Relaxed structures from a DFT study of Mo substituting for Al at the Σ3 (111)[1-10] symmetric tilt grain boundary in CsCl-type NiAl

They can include metastable forms and reference structures, such as a clean host or a free molecule. Learned potentials proposed many of the starting structures, and made any amorphous part.

A slab (Al63MoNi64), relaxed in r2SCAN with the first 20 atoms held:
128
Lattice="8.0999 0 0 4.05 7.0148 0 0 0 38.69" pbc="T T F"
Al 3.035 1.76 18.097
Al 7.085 1.76 18.097
Al 5.06 5.267 18.097
Al 9.11 5.267 18.097
Ni 5.06 2.929 18.69
Ni 9.11 2.929 18.69
Ni 7.085 6.436 18.69
Ni 11.135 6.436 18.69
Al 1.01 0.59 19.867
Al 5.06 0.59 19.867
Al 3.035 4.098 19.867
Al 7.085 4.098 19.867
Ni 5.06 2.929 21.057
Ni 9.11 2.929 21.057
Ni 7.085 6.436 21.057
Ni 11.135 6.436 21.057
Al 3.035 1.76 21.625
Al 7.085 1.76 21.625
Al 5.06 5.267 21.625
Al 9.11 5.267 21.625
Al 9.108 2.945 6.557
Al 7.102 6.421 6.557
Al 11.114 6.42 6.557
Ni 1.008 0.584 7.335
Ni 5.058 0.523 7.442
Ni 2.984 4.12 7.439
Ni 7.133 4.12 7.439
Al 3.061 1.769 8.003
Al 7.055 1.769 8.003
Al 5.058 5.231 8.006
Al 9.108 5.259 8.06
Ni 5.058 2.924 8.88
Ni 9.108 2.911 9
Ni 7.074 6.436 9.001
Ni 11.142 6.436 9.001
Al 1.008 0.587 9.755
Al 5.058 0.597 9.797
Al 3.042 4.089 9.796
Al 7.075 4.089 9.796
Ni 3.029 1.753 10.58
Ni 7.087 1.753 10.58
Ni 5.058 5.269 10.58
Ni 9.108 5.263 10.586
Al 5.058 2.925 11.4
Al 9.108 2.927 11.436
Al 7.085 6.432 11.438
Al 11.132 6.432 11.438
Ni 1.009 0.589 12.253
Ni 5.059 0.592 12.264
Ni 3.037 4.094 12.265
Ni 7.08 4.094 12.265
Al 3.034 1.757 13.081
Al 7.083 1.757 13.081
Al 5.059 5.263 13.081
Al 9.108 5.264 13.087
Ni 5.059 2.926 13.88
Ni 9.108 2.925 13.892
Ni 7.082 6.434 13.893
Ni 11.135 6.434 13.893
Al 1.009 0.588 14.746
Al 5.059 0.589 14.747
Al 3.035 4.095 14.747
Al 7.083 4.095 14.747
Ni 3.032 1.756 15.57
Ni 7.086 1.756 15.57
Ni 5.059 5.267 15.57
Ni 9.109 5.264 15.574
Al 5.059 2.927 16.339
Al 9.109 2.926 16.343
Al 7.084 6.435 16.343
Al 11.135 6.435 16.343
Ni 1.01 0.59 17.283
Ni 5.06 0.591 17.28
Ni 3.035 4.097 17.279
Ni 7.085 4.097 17.279
Ni 1.01 0.59 22.464
Ni 5.06 0.588 22.453
Ni 3.034 4.098 22.454
Ni 7.086 4.098 22.454
Al 5.06 2.926 23.393
Al 9.11 2.926 23.4
Al 7.085 6.433 23.399
Al 11.135 6.433 23.399
Ni 3.035 1.756 24.158
Ni 7.085 1.756 24.158
Ni 5.06 5.263 24.158
Ni 9.11 5.264 24.156
Al 1.01 0.587 24.995
Al 5.06 0.584 24.986
Al 3.033 4.096 24.986
Al 7.088 4.096 24.986
Ni 5.06 2.925 25.828
Ni 9.11 2.928 25.855
Ni 7.088 6.431 25.856
Ni 11.133 6.431 25.856
Al 3.035 1.754 26.652
Al 7.086 1.754 26.652
Al 5.06 5.263 26.652
Al 9.11 5.262 26.661
Ni 1.011 0.585 27.471
Ni 5.061 0.577 27.46
Ni 3.027 4.097 27.46
Ni 7.093 4.097 27.46
Al 5.061 2.923 28.282
Al 9.111 2.919 28.339
Al 7.082 6.432 28.339
Al 11.139 6.432 28.339
Ni 3.03 1.75 29.14
Ni 7.091 1.75 29.14
Ni 5.061 5.268 29.142
Ni 9.111 5.26 29.18
Al 1.011 0.585 29.933
Al 5.061 0.585 29.906
Al 3.038 4.09 29.906
Al 7.083 4.09 29.905
Ni 5.061 2.919 30.749
Ni 9.111 2.961 30.875
Ni 7.12 6.408 30.875
Ni 11.101 6.408 30.875
Al 3.014 1.739 31.688
Al 7.107 1.739 31.688
Al 5.061 5.283 31.689
Al 9.111 5.26 31.774
Ni 1.011 0.582 32.207
Ni 5.061 0.657 32.225
Ni 3.099 4.052 32.225
Ni 7.023 4.052 32.225
Mo 5.061 2.921 33.163

A slab (Al63MoNi64, net moment 3.2 μB), relaxed in r2SCAN with the first 20 atoms held:
128
Lattice="8.0999 0 0 4.05 7.0148 0 0 0 38.69" pbc="T T F"
Al 3.035 1.76 18.097
Al 7.085 1.76 18.097
Al 5.06 5.267 18.097
Al 9.11 5.267 18.097
Ni 5.06 2.929 18.69
Ni 9.11 2.929 18.69
Ni 7.085 6.436 18.69
Ni 11.135 6.436 18.69
Al 1.01 0.59 19.867
Al 5.06 0.59 19.867
Al 3.035 4.098 19.867
Al 7.085 4.098 19.867
Ni 5.06 2.929 21.057
Ni 9.11 2.929 21.057
Ni 7.085 6.436 21.057
Ni 11.135 6.436 21.057
Al 3.035 1.76 21.625
Al 7.085 1.76 21.625
Al 5.06 5.267 21.625
Al 9.11 5.267 21.625
Mo 5.06 2.925 6.369
Al 9.11 2.947 6.532
Al 7.103 6.424 6.532
Al 11.117 6.424 6.532
Ni 1.01 0.587 7.358
Ni 5.06 0.59 7.359
Ni 3.038 4.092 7.358
Ni 7.082 4.092 7.358
Al 3.041 1.76 8.022
Al 7.079 1.759 8.022
Al 5.06 5.256 8.022
Al 9.11 5.263 8.062
Ni 5.06 2.924 8.947
Ni 9.11 2.928 8.971
Ni 7.089 6.43 8.972
Ni 11.132 6.43 8.972
Al 1.01 0.588 9.766
Al 5.06 0.584 9.789
Al 3.032 4.096 9.788
Al 7.089 4.096 9.788
Ni 3.032 1.755 10.578
Ni 7.089 1.755 10.578
Ni 5.06 5.268 10.578
Ni 9.11 5.265 10.608
Al 5.06 2.926 11.417
Al 9.11 2.926 11.429
Al 7.084 6.435 11.43
Al 11.136 6.435 11.43
Ni 1.01 0.59 12.253
Ni 5.06 0.59 12.272
Ni 3.036 4.096 12.272
Ni 7.085 4.096 12.272
Al 3.035 1.758 13.08
Al 7.085 1.758 13.08
Al 5.06 5.266 13.079
Al 9.11 5.265 13.09
Ni 5.06 2.927 13.886
Ni 9.11 2.926 13.888
Ni 7.084 6.435 13.889
Ni 11.136 6.435 13.889
Al 1.01 0.589 14.744
Al 5.06 0.589 14.749
Al 3.035 4.096 14.749
Al 7.086 4.096 14.749
Ni 3.035 1.758 15.567
Ni 7.085 1.758 15.567
Ni 5.06 5.266 15.566
Ni 9.11 5.265 15.578
Al 5.06 2.927 16.341
Al 9.11 2.926 16.342
Al 7.084 6.436 16.342
Al 11.137 6.436 16.342
Ni 1.01 0.59 17.28
Ni 5.06 0.59 17.28
Ni 3.034 4.098 17.279
Ni 7.086 4.098 17.279
Ni 1.01 0.59 22.461
Ni 5.06 0.59 22.461
Ni 3.035 4.097 22.461
Ni 7.085 4.097 22.461
Al 5.06 2.926 23.397
Al 9.11 2.926 23.397
Al 7.085 6.434 23.397
Al 11.135 6.434 23.397
Ni 3.035 1.756 24.157
Ni 7.085 1.756 24.157
Ni 5.06 5.264 24.157
Ni 9.11 5.264 24.156
Al 1.01 0.587 24.991
Al 5.06 0.587 24.991
Al 3.035 4.094 24.991
Al 7.085 4.094 24.991
Ni 5.06 2.926 25.845
Ni 9.11 2.926 25.845
Ni 7.085 6.433 25.845
Ni 11.135 6.433 25.845
Al 3.035 1.755 26.653
Al 7.085 1.755 26.653
Al 5.06 5.263 26.653
Al 9.11 5.263 26.653
Ni 1.01 0.586 27.467
Ni 5.06 0.586 27.467
Ni 3.035 4.093 27.467
Ni 7.085 4.093 27.467
Al 5.06 2.925 28.331
Al 9.11 2.925 28.331
Al 7.085 6.432 28.331
Al 11.135 6.432 28.331
Ni 3.035 1.755 29.136
Ni 7.085 1.755 29.136
Ni 5.06 5.262 29.136
Ni 9.11 5.262 29.136
Al 1.01 0.586 29.916
Al 5.06 0.586 29.916
Al 3.035 4.093 29.916
Al 7.085 4.093 29.916
Ni 5.06 2.923 30.858
Ni 9.11 2.923 30.858
Ni 7.085 6.431 30.858
Ni 11.135 6.431 30.858
Al 3.035 1.754 31.673
Al 7.085 1.754 31.673
Al 5.06 5.262 31.673
Al 9.11 5.262 31.673
Ni 1.01 0.585 32.183
Ni 5.06 0.585 32.183
Ni 3.035 4.093 32.183
Ni 7.085 4.093 32.183
